Relaxed structures from a DFT study of an O vacancy near the interface of amorphous ZrO2 on amorphous Al2O3

They can include metastable forms and reference structures, such as a clean host or a free molecule. Learned potentials proposed many of the starting structures, and made any amorphous part.

A periodic cell (Al52O157Zr40, charge +1, net moment 1 μB), relaxed in HSE06:
249
Lattice="11 0 0 0 11 0 0 0 23.5601" pbc="T T T"
O 0.721 4.519 0.126
Zr 0.017 6.541 0.208
Zr 1.132 9.492 0.312
Zr 4.633 2.239 0.442
O 2.322 0.16 0.501
O 9.611 3.072 0.527
O 3.864 5.382 0.514
O 6.969 7.195 0.498
Zr 8.107 1.788 0.785
O 9.851 8.125 1.037
Zr 7.928 8.858 1.034
Zr 4.421 10.011 1.047
O 1.342 7.665 1.449
O 8.492 10.914 1.365
O 4.319 7.744 1.458
O 0.869 1.939 1.64
O 7.442 4.965 1.592
O 6.222 9.768 1.779
Zr 5.409 5.742 1.928
O 4.31 1.033 1.993
O 5.003 3.63 2.035
O 10.2 5.72 2.086
Zr 10.989 3.783 2.171
O 0.572 9.984 2.227
O 6.937 1.621 2.558
O 3.161 9.816 2.639
Zr 2.022 0.597 2.753
Zr 10.664 8.202 2.929
O 1.636 4.296 3.048
O 8.474 8.99 3.095
Zr 3.009 7.878 3.261
Zr 8.355 5.361 3.377
O 3.959 6.092 3.391
O 6.707 6.705 3.354
Zr 7.411 10.787 3.355
Zr 5.184 2.338 3.611
O 9.528 3.591 3.626
O 1.241 7.084 3.939
O 3.306 1.539 4.133
O 6.999 3.956 4.207
O 8.991 0.685 4.272
O 9.481 6.996 4.306
O 0.963 0.749 4.453
O 6.139 9.664 4.508
Zr 2.725 4.862 4.572
O 4.459 3.865 4.722
O 0.008 9.063 4.813
Zr 7.529 7.98 4.867
Zr 8.361 2.514 5.054
O 3.529 8.413 5.099
O 6.452 1.547 5.19
Zr 10.39 10.828 5.541
O 1.772 3.354 5.639
O 7.606 6.032 5.678
Zr 0.186 7.169 5.758
O 8.622 9.495 5.759
Zr 2.336 1.386 5.969
Zr 5.925 4.758 5.958
O 1.75 5.864 6.098
Zr 4.83 9.458 6.181
O 10.064 1.954 6.287
O 4.162 0.427 6.409
O 10.299 5.456 6.494
O 4.262 5.902 6.495
O 6.495 8.322 6.626
O 7.826 3.574 6.687
O 1.308 10.843 6.749
O 4.996 3.269 7.163
Zr 0.768 4.13 7.231
O 1.112 8.047 7.343
Zr 5.838 1.399 7.431
O 7.834 0.779 7.573
Zr 8.518 5.382 7.566
O 9.97 10.451 7.605
Zr 2.952 6.865 7.656
Zr 7.898 9.538 7.668
O 1.662 2.328 7.923
O 6.481 5.362 7.929
O 8.916 7.551 7.954
O 3.789 8.721 7.967
O 5.878 10.336 7.995
Zr 9.573 1.582 8.255
O 10.076 3.718 8.444
Zr 0.774 9.836 8.408
O 1.669 5.394 8.515
Zr 5.193 4.259 8.956
O 4.119 1.044 9.133
O 6.249 2.448 9.18
O 4.172 6.061 9.435
O 0.065 0.736 9.511
O 8.61 5.565 9.596
Zr 4.377 10.033 9.555
O 3.351 3.59 9.738
O 8.467 9.524 9.673
Zr 2.22 1.751 9.816
O 2.231 10.399 9.761
O 0.105 8.616 9.946
Zr 9.4 7.487 9.983
O 8.982 2.118 10.127
O 5.824 8.539 10.219
O 2.313 7.32 10.277
Zr 2.275 5.235 10.454
Zr 9.614 4.057 10.602
O 0.958 3.671 10.674
O 5.806 10.994 10.855
Zr 5.388 1.946 10.955
O 5.629 4.079 11.007
O 10.59 6.026 11.12
Zr 4.519 7.265 11.093
Zr 7.288 9.696 11.278
O 3.646 9.078 11.432
Zr 10.208 0.861 11.461
Zr 1.559 8.827 11.454
O 3.542 1.72 11.566
O 8.381 7.878 11.644
O 1.226 1.37 11.752
O 8.306 0.372 12.147
O 8.233 4.447 12.145
O 10.156 2.782 12.207
O 3.276 5.896 12.201
O 6.154 6.551 12.228
O 10.868 9.953 12.192
Al 6.518 4.81 12.269
Al 0.855 3.135 12.403
O 6.251 2.144 12.863
Al 10.79 6.236 12.87
Al 2.62 1.14 12.967
O 1.138 7.435 13.005
O 0.734 4.757 13.242
Al 7.512 7.357 13.152
O 6.928 9.111 13.223
Al 7.843 1.498 13.416
O 2.016 10.434 13.487
O 1.982 2.689 13.731
O 9.116 6.307 13.695
O 4.141 0.583 13.84
Al 2.747 6.561 13.812
O 10.413 0.903 13.873
Al 0.254 10.363 13.891
O 6.607 4.612 14.04
Al 8.393 4.587 14.11
O 3.524 8.175 14.168
Al 5.466 1.549 14.37
O 8.596 2.798 14.363
Al 3.517 9.982 14.491
O 6.936 0.545 14.676
O 4.364 5.865 14.667
Al 1.466 4.062 14.898
O 6.756 7.283 14.92
Al 6.8 9.771 14.852
Al 10.121 2.182 15.062
Al 4.892 7.533 15.198
Al 5.394 4.628 15.304
O 1.931 5.805 15.272
O 10.778 9.6 15.386
O 5.146 2.836 15.549
O 10.755 3.825 15.489
O 5.148 9.5 15.461
O 8.181 9.21 15.81
O 8.41 5.183 15.959
O 2.996 10.768 16.008
Al 8.166 7.328 16.082
O 2.302 3.173 16.237
Al 2.114 1.304 16.348
O 9.593 1.21 16.427
O 9.932 7.091 16.405
Al 9.299 10.409 16.545
Al 10.19 5.198 16.635
Al 0.032 8.441 16.715
O 4.308 7.356 16.86
Al 2.223 6.236 17.009
O 5.828 4.884 17.056
Al 4.316 10.309 17.211
Al 5.466 2.415 17.316
O 5.279 0.738 17.421
O 1.604 7.913 17.36
O 7.221 2.843 17.499
Al 7.608 4.652 17.5
O 0.664 5.515 17.563
Al 8.487 1.659 17.723
O 7.34 7.156 17.668
O 10.349 9.72 17.808
O 8.011 10.98 17.789
O 2.519 1.545 18.016
Al 2.515 3.385 18.013
Al 5.6 7.625 17.998
O 9.535 4.355 18.106
O 3.151 5.178 18.094
O 5.523 9.349 18.208
O 2.958 10.066 18.444
O 4.383 3.171 18.579
Al 4.867 4.976 18.628
Al 2.104 8.652 18.901
Al 6.882 10.235 18.881
O 1.129 3.556 19.159
O 7.58 5.11 19.244
O 9.111 2.034 19.293
Al 0.103 5.061 19.255
O 5.291 6.577 19.348
Al 8.012 6.947 19.433
Al 10.666 10.38 19.435
Al 2.655 0.505 19.504
O 9.744 6.812 19.659
O 7.679 8.845 19.657
O 0.825 0.633 19.765
Al 8.774 3.816 19.76
O 0.635 8.969 19.847
O 3.004 7.919 20.205
O 6.669 0.414 20.257
O 1.09 6.216 20.257
Al 0.947 2.315 20.404
O 5.292 4.424 20.442
O 2.699 2.013 20.519
Al 3.926 3.225 20.62
Al 10.979 7.543 20.641
O 9.411 10.77 20.578
Al 8.234 1.26 20.69
O 10.207 4.203 20.742
O 3.713 10.649 20.795
O 7.775 3.002 20.999
Al 5.749 6.058 21.126
Al 2.666 6.317 21.054
O 7.268 6.972 21.136
O 2.95 4.55 21.388
Al 7.228 8.704 21.355
Al 3.954 8.902 21.365
Al 5.259 0.289 21.451
O 5.026 2.219 21.609
O 5.647 9.374 21.65
Al 6.35 3.443 21.825
O 4.373 6.951 21.899
O 0.42 2.411 22.113
O 0.07 8.059 22.344
Al 9.463 10.616 22.337
O 8.425 1.02 22.471
O 6.423 5.054 22.525
Al 10.324 3.855 22.564
O 8.329 9.286 22.595
O 2.022 6.411 22.781
O 9.396 5.494 22.948
O 0.021 10.924 23.042
O 3.157 8.899 23.06
O 5.104 0.344 23.236
Al 2.502 4.564 23.161
Al 1.282 1.561 23.476
O 6.556 2.709 23.497
O 2.77 2.794 23.461
Al 7.727 5.687 23.518
Al 3.536 7.096 23.531

A periodic cell (Al52O157Zr40), relaxed in HSE06:
249
Lattice="11 0 0 0 11 0 0 0 23.5601" pbc="T T T"
O 0.706 4.527 0.126
Zr 0.001 6.548 0.205
Zr 1.103 9.496 0.315
Zr 4.615 2.264 0.444
O 2.296 0.164 0.499
O 9.597 3.079 0.527
O 3.854 5.381 0.498
O 6.948 7.189 0.535
Zr 8.088 1.795 0.781
O 9.829 8.131 1.03
Zr 7.907 8.872 1.023
Zr 4.4 10.023 1.032
O 4.299 7.744 1.446
O 8.476 10.92 1.36
O 1.322 7.662 1.453
O 0.851 1.943 1.641
O 7.428 4.955 1.596
O 6.2 9.783 1.766
Zr 5.393 5.753 1.924
O 4.284 1.044 1.988
O 4.987 3.642 2.047
O 10.185 5.729 2.088
Zr 10.975 3.79 2.169
O 0.55 9.975 2.235
O 6.91 1.617 2.535
O 3.143 9.816 2.623
Zr 2.011 0.6 2.747
Zr 10.631 8.189 2.93
O 1.621 4.299 3.047
O 8.449 8.982 3.086
Zr 2.973 7.871 3.237
Zr 8.328 5.341 3.386
O 3.932 6.086 3.378
O 6.681 6.684 3.368
Zr 7.387 10.79 3.367
Zr 5.175 2.337 3.613
O 9.509 3.583 3.619
O 1.21 7.074 3.937
O 3.281 1.563 4.116
O 8.996 0.677 4.241
O 6.977 3.935 4.221
O 9.448 6.981 4.31
O 0.962 0.732 4.456
O 6.12 9.621 4.487
Zr 2.718 4.852 4.574
O 4.449 3.853 4.752
O 10.978 9.043 4.819
Zr 7.511 7.962 4.863
Zr 8.34 2.494 5.045
O 6.467 1.486 5.131
O 3.499 8.405 5.068
Zr 10.377 10.82 5.532
O 1.756 3.341 5.624
O 7.579 6.004 5.7
O 8.586 9.508 5.741
Zr 0.171 7.152 5.762
Zr 2.338 1.372 5.966
Zr 5.902 4.741 6.008
O 1.749 5.858 6.098
Zr 4.814 9.426 6.153
O 4.178 0.393 6.321
O 10.044 1.922 6.273
O 10.289 5.431 6.473
O 4.262 5.9 6.511
O 6.485 8.289 6.613
O 7.825 3.537 6.692
O 1.311 10.829 6.749
O 4.991 3.223 7.206
Zr 0.762 4.115 7.224
O 1.093 8.03 7.349
Zr 5.785 1.339 7.478
O 7.802 0.76 7.598
Zr 8.515 5.348 7.57
O 9.96 10.435 7.59
Zr 2.934 6.848 7.687
Zr 7.884 9.512 7.654
O 1.669 2.322 7.902
O 8.923 7.52 7.924
O 3.771 8.703 7.945
O 6.474 5.28 7.988
O 5.863 10.283 7.968
Zr 9.55 1.573 8.24
O 10.071 3.701 8.415
Zr 0.77 9.825 8.404
O 1.649 5.378 8.511
O 4.032 0.946 8.931
Zr 5.177 4.174 9.032
O 6.199 2.356 9.262
O 0.071 0.728 9.48
O 4.181 6.01 9.455
Zr 4.361 9.993 9.541
O 8.643 5.544 9.596
O 8.473 9.483 9.642
Zr 2.296 1.736 9.774
O 3.293 3.599 9.758
O 2.219 10.352 9.788
Zr 9.416 7.471 9.965
O 0.094 8.635 9.959
O 8.99 2.132 10.109
O 2.315 7.331 10.183
O 5.842 8.491 10.182
Zr 2.231 5.273 10.464
Zr 9.655 4.043 10.615
O 0.889 3.724 10.666
O 5.818 10.942 10.77
O 5.656 4.031 11.083
O 10.623 6.059 11.111
Zr 4.571 7.226 11.082
Zr 5.618 1.887 11.153
Zr 7.315 9.673 11.261
Zr 10.249 0.835 11.409
Zr 1.584 8.834 11.442
O 3.674 9.033 11.422
O 3.7 1.642 11.483
O 8.417 7.865 11.633
O 1.312 1.409 11.73
O 8.324 0.335 12.04
O 10.198 2.705 12.213
O 8.309 4.443 12.164
O 3.268 5.936 12.186
O 6.204 6.524 12.227
O 10.975 10.013 12.209
Al 6.593 4.792 12.305
Al 0.893 3.149 12.386
Al 2.746 1.204 12.938
O 6.535 2.102 12.943
Al 10.795 6.255 12.87
O 1.158 7.445 12.983
O 0.713 4.766 13.231
Al 7.557 7.343 13.154
O 6.97 9.096 13.207
O 2.086 10.533 13.5
Al 8.229 1.357 13.563
O 2.159 2.819 13.614
O 9.131 6.318 13.712
O 4.304 0.609 13.785
Al 2.761 6.605 13.801
O 10.059 0.782 13.889
Al 0.297 10.473 13.939
O 6.668 4.591 14.072
Al 8.466 4.545 14.174
O 3.553 8.206 14.159
Al 5.671 1.51 14.39
O 8.765 2.814 14.478
Al 3.589 10.042 14.483
O 4.408 5.852 14.634
O 7.093 0.468 14.734
Al 1.518 4.112 14.88
O 6.773 7.31 14.919
Al 6.852 9.699 14.862
Al 10.369 2.125 15.193
Al 4.905 7.528 15.182
Al 5.413 4.595 15.304
O 1.961 5.869 15.258
O 10.832 9.61 15.381
O 10.825 3.917 15.531
O 5.184 9.504 15.455
O 5.256 2.772 15.578
O 8.224 9.172 15.842
O 8.425 5.228 15.998
O 3.077 10.887 15.972
Al 8.192 7.301 16.092
Al 1.974 1.378 16.226
O 2.414 3.27 16.191
O 9.961 7.103 16.417
O 9.602 1.201 16.494
Al 9.284 10.42 16.572
Al 10.24 5.238 16.655
Al 0.051 8.462 16.705
O 4.28 7.31 16.833
Al 2.287 6.28 17.003
O 5.826 4.882 17.058
Al 4.272 10.377 17.229
Al 5.492 2.4 17.362
O 1.623 7.948 17.361
Al 7.608 4.689 17.52
O 5.353 0.711 17.628
O 7.237 2.87 17.557
O 0.713 5.569 17.583
Al 8.493 1.67 17.747
O 7.316 7.156 17.659
O 10.346 9.717 17.814
O 7.992 10.995 17.808
O 2.464 1.575 17.933
Al 2.52 3.403 17.97
Al 5.571 7.623 17.978
O 9.576 4.413 18.148
O 3.16 5.197 18.126
O 5.429 9.333 18.183
O 2.902 10.108 18.419
O 4.381 3.17 18.586
Al 4.869 4.98 18.631
Al 6.74 10.332 18.819
Al 2.081 8.685 18.904
O 1.139 3.572 19.142
Al 0.13 5.064 19.239
O 9.118 2.058 19.317
O 7.582 5.142 19.262
O 5.286 6.587 19.34
Al 2.608 0.556 19.445
Al 7.967 7.013 19.432
Al 10.643 10.399 19.429
O 7.552 8.909 19.615
O 0.789 0.67 19.744
O 9.686 6.925 19.689
Al 8.778 3.847 19.772
O 0.633 9.011 19.873
O 2.989 7.937 20.192
O 6.632 0.447 20.277
O 1.052 6.245 20.271
Al 0.921 2.344 20.391
O 5.279 4.443 20.444
O 2.678 2.033 20.488
Al 3.905 3.245 20.599
Al 10.954 7.584 20.649
O 9.388 10.774 20.579
Al 8.212 1.274 20.689
O 10.22 4.218 20.751
O 3.68 10.675 20.765
O 7.765 3.026 21.004
Al 2.645 6.332 21.04
Al 5.739 6.085 21.118
O 7.232 7.032 21.139
Al 7.179 8.771 21.32
Al 5.212 0.324 21.448
O 2.924 4.562 21.376
Al 3.917 8.936 21.355
O 4.993 2.251 21.614
O 5.598 9.409 21.682
Al 6.331 3.466 21.818
O 4.35 6.96 21.887
O 0.408 2.417 22.111
Al 9.441 10.627 22.335
O 0.065 8.084 22.36
O 8.409 1.035 22.47
O 6.419 5.078 22.516
Al 10.313 3.861 22.566
O 8.292 9.304 22.584
O 2.005 6.418 22.777
O 9.379 5.503 22.952
O 10.995 10.936 23.049
Al 2.485 4.572 23.149
O 3.127 8.907 23.054
O 5.064 0.377 23.233
Al 1.259 1.564 23.474
O 6.539 2.727 23.492
O 2.748 2.803 23.459
Al 7.713 5.695 23.528
Al 3.523 7.1 23.515

A periodic cell (Al104O315Zr80, charge +2), relaxed in HSE06:
499
Lattice="11 11 0 -11 11 0 0 0 23.5601" pbc="T T T"
Al 3.272 7.135 0.106
O 0.698 15.513 0.126
O 0.699 4.5 0.158
Zr 0.011 6.545 0.182
Zr 0 17.54 0.2
Zr 1.117 20.483 0.337
O -3.887 7.272 0.408
Zr 1.086 9.46 0.398
Zr -6.383 13.205 0.447
Zr 4.612 13.233 0.435
O -1.406 3.068 0.52
O 6.993 7.212 0.487
O -8.699 11.155 0.52
O -1.402 14.075 0.535
O 3.833 16.358 0.521
O 3.729 5.419 0.575
O 2.286 11.136 0.585
Zr -2.898 12.792 0.827
Zr 8.109 12.77 0.787
Zr 7.938 8.873 1.036
Zr 4.416 9.992 1.048
O -1.109 19.173 1.019
O -0.928 8.261 1.068
Zr -2.965 8.885 1.065
Zr -6.538 9.976 1.075
O 1.614 7.567 1.288
O -2.468 10.935 1.425
O 8.517 10.911 1.358
O 1.364 18.634 1.448
O -6.663 7.704 1.466
O 4.341 7.773 1.453
O -3.593 5.009 1.586
O -3.594 15.967 1.584
O 0.858 1.95 1.653
O 0.83 12.923 1.67
O -4.718 9.75 1.762
O 6.238 9.8 1.758
Zr 5.348 5.781 1.892
Zr -5.648 5.692 1.965
O -6.674 12.002 1.999
O 4.315 12.051 1.996
O -6.025 14.625 2.004
O 4.983 14.627 2.038
O -0.796 5.824 2.114
O -0.82 16.752 2.082
Zr 0 3.806 2.168
Zr -0.042 14.779 2.17
O 0.589 20.949 2.255
O 0.702 9.844 2.372
O 6.937 12.614 2.546
O -7.821 9.793 2.646
O -4.067 12.609 2.602
O 3.27 9.855 2.709
Zr -8.981 11.585 2.745
Zr 2.043 11.582 2.778
Zr -0.372 19.157 2.941
O 1.613 15.284 3.037
O 1.588 4.321 3.11
Zr -0.326 8.074 3.068
O -2.508 8.946 3.117
O 8.465 8.973 3.093
Zr 2.967 18.855 3.247
O 6.683 6.713 3.345
Zr 3.012 7.917 3.293
Zr -2.684 5.35 3.395
O 3.953 6.121 3.394
O -4.336 6.697 3.374
Zr -3.577 10.773 3.394
Zr 7.383 10.78 3.374
Zr -2.702 16.362 3.365
O 3.919 17.072 3.407
O -1.515 3.585 3.562
Zr 5.179 13.319 3.61
Zr -5.848 13.374 3.61
O -1.512 14.598 3.611
O 1.276 7.09 3.919
O 1.208 18.047 3.945
O 3.293 12.55 4.143
O -7.734 12.574 4.097
O 9.008 11.672 4.218
O 6.963 14.932 4.183
O -4.04 14.965 4.222
O -2.006 11.713 4.274
O -1.559 17.974 4.325
O -1.575 6.968 4.378
O -10.049 11.737 4.448
O -4.901 9.63 4.489
O 6.102 9.627 4.492
O 0.962 11.724 4.475
Zr 2.675 4.974 4.62
Zr 2.687 15.828 4.57
O -6.585 14.905 4.706
O 4.438 14.855 4.72
O -0.024 20.03 4.821
Zr -3.507 7.953 4.878
Zr 7.488 7.98 4.87
O -0.066 8.976 4.96
Zr 8.36 13.479 4.999
O -7.518 8.367 5.099
O 6.471 12.474 5.122
Zr -2.68 13.53 5.058
O 3.504 8.406 5.167
O -4.588 12.563 5.216
Zr -0.605 10.834 5.543
Zr 10.367 10.808 5.529
O 1.728 14.34 5.639
O 1.835 3.394 5.671
O -3.416 5.981 5.669
O 8.567 9.532 5.738
O -2.455 9.574 5.703
O -3.471 17.044 5.71
Zr 0.168 18.152 5.771
Zr -8.696 12.385 5.939
Zr 2.333 12.389 5.997
Zr 5.92 15.723 5.952
Zr -5.151 15.767 5.981
Zr -0.058 7.155 6.063
Zr -6.216 9.441 6.144
O 1.744 16.845 6.113
O 1.631 5.933 6.162
Zr 4.811 9.469 6.204
O -0.98 1.904 6.262
O -0.74 5.162 6.276
O -6.882 11.397 6.293
O -0.967 12.978 6.286
O 4.154 11.441 6.406
O 4.17 5.905 6.454
O -0.726 16.468 6.526
O -4.489 8.33 6.643
O 6.473 8.329 6.639
O 4.283 16.885 6.55
O -3.247 3.484 6.652
O -9.713 10.83 6.746
O -3.192 14.586 6.703
O 1.267 10.88 6.785
Zr 0.774 4.128 7.23
O -6.104 14.281 7.185
O 4.958 14.269 7.17
Zr 0.762 15.137 7.25
O 1.138 8.115 7.439
Zr -5.285 12.419 7.415
O 1.092 19.018 7.362
Zr -2.42 5.24 7.516
Zr 5.824 12.407 7.478
Zr -3.194 9.74 7.57
O 9.95 10.426 7.589
O -1.085 10.504 7.609
O -3.239 11.843 7.59
O 7.818 11.772 7.619
Zr -2.542 16.408 7.563
Zr 2.911 6.917 7.665
O -1.531 7.26 7.664
Zr 7.874 9.545 7.67
Zr 2.948 17.846 7.659
O 1.573 2.301 7.905
O -4.459 5.326 7.93
O -7.233 8.71 7.947
O -5.19 10.36 7.915
O 1.688 13.352 7.942
O 3.797 8.744 8.012
O 5.863 10.346 8.001
O -4.599 16.326 7.967
O -2.121 18.571 7.951
Zr -1.43 1.552 8.244
Zr -1.463 12.655 8.244
O -0.973 3.709 8.415
O -0.918 14.739 8.447
Zr 0.752 20.819 8.4
O 1.58 5.464 8.539
Zr 0.738 9.877 8.456
O 1.724 16.353 8.543
O -7.014 11.985 8.911
Zr 5.199 15.301 8.933
Zr -5.895 15.234 9.017
O 4.131 12.08 9.079
O -4.849 13.418 9.197
O 6.242 13.492 9.182
O 4.097 6.078 9.449
O 0.038 0.692 9.507
O -2.626 9.255 9.458
Zr -6.68 10.023 9.525
O 0.018 11.798 9.522
O 4.158 17.051 9.462
O -2.365 5.568 9.554
Zr 4.368 10.086 9.588
O -2.42 16.585 9.585
O 8.45 9.548 9.68
O 2.21 10.489 9.741
O 3.224 3.627 9.761
O -8.803 10.342 9.784
Zr 2.178 12.722 9.84
Zr -8.728 12.77 9.753
Zr -1.516 7.427 9.905
O 3.407 14.515 9.91
O 0.066 8.716 10.037
Zr -1.632 18.512 9.992
O 0.086 19.625 9.965
O -2.007 2.115 10.122
O -2.081 13.197 10.101
O -5.223 8.497 10.177
O 5.796 8.594 10.256
O 2.314 18.303 10.338
O 2.27 7.395 10.353
Zr 2.148 5.329 10.483
Zr 2.3 16.218 10.5
Zr -1.388 4.034 10.595
Zr -1.403 15.103 10.607
O 0.824 3.752 10.671
O -5.183 10.943 10.685
O 0.917 14.708 10.654
O 5.861 11.095 10.809
Zr 5.276 13.021 10.918
O -5.4 15.047 11.044
O 5.651 15.131 10.989
O -0.366 6.063 11.109
Zr -6.497 7.277 11.123
Zr 4.45 7.31 11.093
Zr -5.394 12.893 11.079
O -0.46 17.082 11.123
Zr -3.706 9.621 11.161
Zr 7.269 9.741 11.282
Zr -0.755 0.869 11.445
O -7.341 9.097 11.437
O 3.625 9.143 11.442
Zr -0.863 11.883 11.446
Zr 1.56 19.864 11.449
O 3.503 12.429 11.517
O -7.289 12.584 11.491
O -2.555 7.847 11.564
Zr 1.522 8.922 11.605
O 1.299 1.448 11.676
O -2.639 18.919 11.656
O 1.153 12.426 11.835
O -2.823 11.367 11.907
O -2.776 15.492 12.114
O -0.857 2.748 12.218
O -2.762 4.457 12.155
O 3.251 5.903 12.209
O -4.824 6.586 12.235
O 6.121 6.593 12.2
O 8.362 11.398 12.216
O -0.875 13.78 12.228
Al -4.49 15.869 12.242
O -0.121 21.008 12.226
Al -4.478 4.845 12.261
O -0.125 10.093 12.267
O 3.288 16.885 12.261
Al 0.836 3.159 12.392
Al 0.83 14.199 12.38
Al -0.216 6.249 12.875
Al -8.313 12.205 12.898
O -4.597 13.092 12.923
O 6.154 13.185 12.853
Al -0.256 17.297 12.873
O 1.124 7.436 13.046
Al 2.569 12.19 13.002
O 1.126 18.472 13.025
Al -3.421 7.37 13.104
O -3.979 9.121 13.143
O 6.885 9.144 13.222
O 0.628 15.798 13.226
Al -3.524 18.387 13.154
O 0.67 4.751 13.266
O 2.02 10.392 13.403
O -8.907 10.458 13.366
Al 7.742 12.549 13.371
Al -2.936 12.378 13.485
O 2.173 13.933 13.537
O 2.08 2.765 13.629
O -1.892 6.329 13.68
O -1.925 17.346 13.7
Al 2.751 6.545 13.827
O -1.232 11.762 13.831
Al 2.729 17.607 13.829
Al 0.35 21.395 13.905
O -0.231 1.028 14.003
O -4.411 4.656 14.035
Al 0.239 10.652 14.022
O -6.898 11.729 13.986
O 4.036 11.677 13.964
O -4.381 15.677 13.997
Al -2.625 4.607 14.094
O -7.443 8.193 14.116
Al -2.607 15.587 14.087
O 3.5 8.176 14.167
O -2.425 2.798 14.331
Al -7.459 9.995 14.397
Al -5.418 12.55 14.421
Al 5.409 12.605 14.395
O -2.384 13.851 14.421
Al 3.464 9.984 14.474
O 4.376 5.899 14.663
O -3.986 11.51 14.71
O 6.879 11.586 14.658
Al -4.11 9.746 14.788
Al 6.773 9.805 14.849
Al 1.467 15.07 14.834
O 4.357 16.961 14.817
Al 1.543 3.979 14.898
O -4.2 7.349 14.906
O 6.726 7.308 14.928
O 0.837 12.192 15.004
Al -0.925 2.212 15.06
Al -0.817 13.13 15.052
Al -6.06 7.626 15.18
Al 4.873 7.566 15.203
O 1.887 16.816 15.249
O 1.974 5.719 15.281
O -5.797 9.568 15.297
Al -5.558 15.694 15.281
Al 5.403 15.688 15.327
O -0.229 9.653 15.407
O -0.216 20.62 15.366
O -0.161 3.75 15.539
O 5.118 9.514 15.454
O -5.757 13.922 15.489
O -0.223 14.83 15.487
O 5.148 13.911 15.561
O -2.787 9.223 15.833
O 8.163 9.23 15.792
O -2.559 5.148 15.936
O -8.133 10.505 15.957
O 2.913 10.689 16.009
O -2.632 16.209 15.963
Al -2.791 7.371 16.08
Al -2.856 18.323 16.084
O 2.453 2.975 16.178
Al 2.119 12.289 16.227
O 2.304 14.161 16.173
O -1.032 7.076 16.377
O 9.569 12.214 16.413
O -1.083 18.097 16.396
Al -1.671 10.446 16.539
Al 9.28 10.412 16.536
Al -7.991 12.21 16.452
O -1.356 12.241 16.49
Al -0.781 5.17 16.621
Al -0.865 16.154 16.606
Al 0.04 8.461 16.692
Al 0.017 19.453 16.689
O 4.276 7.354 16.869
O -6.565 7.845 16.887
O -6.227 11.854 16.9
Al 2.241 6.211 17.011
Al 2.049 17.176 16.991
Al -6.691 9.954 17.088
O -5.17 15.868 17.065
O 5.859 15.973 17.061
Al 4.283 10.288 17.175
Al -5.542 13.453 17.237
O 5.19 11.759 17.335
Al 5.436 13.424 17.301
O 1.581 18.877 17.345
O 1.594 7.885 17.353
Al -3.372 4.643 17.493
O -3.814 13.781 17.521
O 7.192 13.844 17.497
Al -3.397 15.61 17.501
O 0.687 5.461 17.551
O 0.567 16.48 17.584
O -3.585 7.204 17.686
Al 8.459 12.653 17.719
O -3.688 18.175 17.679
O -0.668 9.708 17.823
O -2.98 11.026 17.814
O 7.98 10.975 17.787
Al -2.459 12.698 17.754
O -0.669 20.723 17.793
O 2.411 12.516 17.934
Al 2.467 3.312 17.993
Al 5.568 7.619 18.016
Al 2.493 14.352 17.954
O 3.145 16.242 17.995
O -1.471 4.331 18.086
O 3.153 5.09 18.054
Al -5.264 7.771 18.06
O -8.541 12.48 18.06
O -1.54 15.274 18.065
O 5.516 9.356 18.192
O -5.318 9.534 18.223
O -7.981 9.992 18.443
O 2.953 10.051 18.433
O 4.334 14.207 18.521
Al 4.864 4.933 18.634
O -6.595 14.101 18.565
Al 4.846 16.04 18.589
Al 2.106 8.634 18.889
Al 6.887 10.197 18.899
Al 2.107 19.603 18.893
Al -3.929 10.224 19.011
O 1.135 14.559 19.146
O 1.104 3.505 19.156
O -3.407 5.104 19.236
O -3.445 16.096 19.238
O -1.907 2.021 19.286
Al 0.107 5.041 19.25
O -5.688 6.647 19.318
O -1.897 13.059 19.349
Al 0.086 16.043 19.281
O 5.244 6.55 19.355
Al -0.328 10.367 19.439
Al -3.025 17.924 19.443
Al -0.34 21.355 19.428
Al -2.94 6.903 19.455
Al -8.335 11.438 19.519
Al 2.638 11.495 19.46
O -1.212 6.749 19.641
O -3.246 8.793 19.743
O 7.659 8.815 19.691
O -1.287 17.767 19.667
Al -2.224 3.8 19.758
O 0.639 8.956 19.841
O -10.161 11.57 19.814
O 0.82 11.626 19.774
Al -2.249 14.83 19.781
O 0.618 19.928 19.808
O 1.134 6.199 20.188
O 3.007 7.912 20.191
O 6.645 11.4 20.25
O 1.085 17.207 20.241
O 2.993 18.9 20.226
O -4.299 11.435 20.297
Al 0.963 2.266 20.411
O 2.715 13.016 20.446
Al 0.958 13.311 20.397
O -5.714 15.399 20.447
O 5.255 15.465 20.378
O -8.29 12.968 20.527
Al 0.015 7.508 20.616
O -1.591 10.787 20.571
O 9.397 10.755 20.562
Al -7.075 14.188 20.629
Al 3.92 14.243 20.588
Al -0.043 18.522 20.627
O -0.802 4.197 20.745
Al 8.214 12.245 20.683
Al -2.753 12.301 20.746
O -0.795 15.21 20.736
O -7.265 10.611 20.804
O 3.685 10.638 20.784
Al 2.686 6.299 21.044
O 7.755 13.995 20.985
Al -5.261 6.054 21.112
O -3.709 6.912 21.149
O -3.21 14.041 21.067
Al 2.645 17.306 21.068
O -3.786 17.935 21.149
Al 5.668 6.054 21.17
O 2.955 4.514 21.383
Al -3.737 8.631 21.449
Al 7.191 8.669 21.388
Al -7.032 8.87 21.386
Al 3.914 8.879 21.397
Al 5.224 11.274 21.438
O 2.932 15.536 21.391
Al -5.726 11.258 21.466
O -5.322 9.337 21.641
O -5.969 13.193 21.622
O 5.013 13.241 21.587
O 5.615 9.36 21.668
Al 6.349 14.425 21.844
O -6.628 6.937 21.91
O 4.291 6.941 21.947
Al -4.67 14.44 21.857
O 0.419 2.402 22.114
O 0.414 13.406 22.107
O 0.024 8.026 22.311
Al -1.502 10.632 22.326
Al 9.455 10.604 22.325
O 0.053 19.034 22.323
O -4.611 5.043 22.524
O -2.545 12.025 22.508
O 8.418 12.011 22.458
Al -0.685 3.84 22.567
O -2.613 9.302 22.615
O 8.319 9.277 22.587
Al -0.693 14.847 22.565
O -4.66 16.047 22.579
O 1.928 6.346 22.693
O 2.007 17.397 22.78
O -1.63 16.482 22.943
O -1.606 5.48 22.955
O 0.01 21.907 23.043
Al 2.473 4.548 23.15
O -7.833 8.883 23.081
O 3.083 8.919 23.064
O 0.034 10.939 23.071
O -5.9 11.304 23.242
O 5.048 11.349 23.219
Al 2.476 15.538 23.163
Al 1.267 1.555 23.488
O 2.76 2.779 23.461
Al -3.285 5.693 23.497
Al 1.236 12.524 23.503
O -4.453 13.676 23.516
O 6.544 13.691 23.501
O 2.737 13.766 23.464
Al -3.301 16.686 23.512
Al 3.515 18.079 23.546
